Relaxed structures: P-6m2 MoP(10-10) on F-43m ZnS(110)

6 cells of MoP(10-10) on 3 of ZnS(110), with [1-210] along [1-1-2]; the film is strained by +1.8% and −2.5% in the plane and +0.6% along its normal. The learned potential PET-MAD placed the film on the substrate, for up to three pairs of terminations. DFT then relaxed up to 6 Å on each side of the interface, with the rest of the substrate held and the rest of the film rigid, and the same atoms of each slab alone.

The interface (30 Mo, 30 P, 30 S and 30 Zn atoms), relaxed in r2SCAN+rVV10:
120
Lattice="3.7975 5.3705 0 -7.595 5.3705 0 0 0 44.8" pbc="T T F"
S -3.799 4.121 6.677
S -0.002 4.121 6.677
S -3.799 9.491 6.677
Zn -1.902 3.067 7.242
Zn 1.896 3.067 7.242
Zn -1.902 8.438 7.242
Zn -3.796 5.366 8.617
Zn 0.002 5.366 8.617
Zn -3.796 10.737 8.617
S -1.898 1.343 8.719
S -5.695 6.714 8.719
S -1.898 6.714 8.719
Zn -1.898 2.696 10.625
Zn 1.9 2.696 10.625
S -3.796 4.047 10.576
S 0.001 4.047 10.576
Zn -1.898 8.066 10.625
S -3.796 9.418 10.576
Zn 0 0 12.496
S -1.899 1.343 12.496
Zn -3.798 5.37 12.496
Zn 0 5.37 12.496
S -5.696 6.713 12.496
S -1.899 6.713 12.496
Zn -1.899 2.685 14.394
Zn 1.899 2.685 14.394
S -3.797 4.028 14.394
S 0 4.028 14.394
Zn -1.899 8.056 14.394
S -3.798 9.398 14.394
Zn 0 0 16.293
S -1.899 1.343 16.293
Zn -3.798 5.37 16.293
Zn 0 5.37 16.293
S -5.696 6.713 16.293
S -1.899 6.713 16.293
Zn -1.899 2.685 18.192
Zn 1.899 2.685 18.192
S -3.797 4.028 18.192
S 0 4.028 18.192
Zn -1.899 8.056 18.192
S -3.798 9.398 18.192
S -1.879 1.34 20.035
Zn -3.805 5.394 20.083
Zn 0.035 5.365 20.105
S -5.742 6.679 20.111
S -1.877 6.699 20.094
Zn -3.828 10.692 20.116
Zn -1.814 2.747 21.863
S -3.865 9.225 21.931
S -3.757 4.031 21.969
Zn -1.865 8.091 21.957
Zn 1.787 2.578 22.067
S 0.049 4.111 22.069
S -1.69 1.426 23.664
Zn 3.529 4.998 23.909
Zn -3.766 5.271 23.907
Zn 0.182 5.621 23.872
S -5.86 6.377 23.88
S -1.883 6.752 23.885
P -4.387 9.182 26.016
P -1.867 7.336 26.113
P -1.269 2.875 26.223
P -3.763 4.638 26.151
P 0.67 5.49 26.22
P -6.188 6.427 26.167
Mo -0.855 0.649 27.22
Mo 0.98 3.262 27.212
Mo -1.541 5.078 27.245
Mo -4.018 6.938 27.215
Mo 0.346 7.755 27.223
Mo -2.177 9.543 27.194
P -0.27 4.187 29.082
P -2.81 5.992 29.077
P 1.633 6.874 29.072
P -5.327 7.779 29.061
P -0.91 8.67 29.067
P -3.435 10.463 29.061
Mo 0.05 1.959 29.993
Mo -2.487 3.747 29.998
Mo 1.946 4.637 29.99
Mo -5.019 5.536 29.991
Mo -0.585 6.431 29.993
Mo -3.118 8.227 29.998
P -1.218 2.852 31.872
P -3.749 4.642 31.872
P 0.681 5.537 31.872
P -6.281 6.432 31.872
P -1.851 7.327 31.872
P -4.382 9.118 31.872
Mo 0.996 3.3 32.804
Mo -1.535 5.09 32.804
Mo 2.895 5.985 32.804
Mo -4.067 6.88 32.804
Mo 0.363 7.775 32.804
Mo -2.168 9.565 32.804
P -0.271 4.195 34.684
P -2.803 5.985 34.684
P 1.628 6.88 34.684
P -5.334 7.776 34.684
P -0.904 8.671 34.684
P -3.436 10.461 34.684
Mo 0.045 1.956 35.613
Mo -2.487 3.746 35.613
Mo 1.944 4.641 35.613
Mo -5.018 5.536 35.613
Mo -0.588 6.431 35.613
Mo -3.12 8.221 35.613
P -1.221 2.85 37.527
P -3.753 4.64 37.527
P 0.678 5.535 37.527
P -6.285 6.43 37.527
P -1.854 7.325 37.527
P -4.386 9.115 37.527
Mo 0.994 3.296 38.233
Mo -1.537 5.087 38.233
Mo 2.893 5.982 38.233
Mo -4.069 6.877 38.233
Mo 0.361 7.772 38.233
Mo -2.17 9.562 38.233

The strained slab of P-6m2 MoP(10-10) alone (30 Mo and 30 P atoms), relaxed in r2SCAN+rVV10:
60
Lattice="3.7975 5.3705 0 -7.595 5.3705 0 0 0 25.6" pbc="T T F"
P -1.231 2.724 6.758
P -3.763 4.514 6.758
P 0.668 5.41 6.758
P -6.294 6.305 6.758
P -1.864 7.2 6.758
P -4.395 8.99 6.758
Mo 0.985 3.171 7.788
Mo -1.547 4.961 7.788
Mo 2.884 5.856 7.788
Mo -4.078 6.752 7.788
Mo 0.352 7.647 7.788
Mo -2.18 9.437 7.788
P -0.281 4.066 9.632
P -2.813 5.857 9.632
P 1.617 6.752 9.632
P -5.345 7.647 9.632
P -0.914 8.542 9.632
P -3.446 10.332 9.632
Mo 0.035 1.829 10.555
Mo -2.496 3.619 10.555
Mo 1.934 4.514 10.555
Mo -5.028 5.409 10.555
Mo -0.598 6.304 10.555
Mo -3.129 8.094 10.555
P -1.23 2.724 12.432
P -3.762 4.514 12.432
P 0.669 5.409 12.432
P -6.293 6.304 12.432
P -1.863 7.199 12.432
P -4.395 8.99 12.432
Mo 0.984 3.172 13.364
Mo -1.548 4.962 13.364
Mo 2.883 5.857 13.364
Mo -4.079 6.752 13.364
Mo 0.351 7.647 13.364
Mo -2.181 9.437 13.364
P -0.283 4.067 15.244
P -2.815 5.857 15.244
P 1.615 6.752 15.244
P -5.347 7.647 15.244
P -0.916 8.543 15.244
P -3.448 10.333 15.244
Mo 0.033 1.828 16.172
Mo -2.499 3.618 16.172
Mo 1.931 4.513 16.172
Mo -5.031 5.408 16.172
Mo -0.6 6.303 16.172
Mo -3.132 8.093 16.172
P -1.234 2.722 18.086
P -3.765 4.512 18.086
P 0.665 5.407 18.086
P -6.297 6.302 18.086
P -1.866 7.197 18.086
P -4.398 8.987 18.086
Mo 0.982 3.168 18.792
Mo -1.55 4.959 18.792
Mo 2.881 5.854 18.792
Mo -4.081 6.749 18.792
Mo 0.349 7.644 18.792
Mo -2.183 9.434 18.792
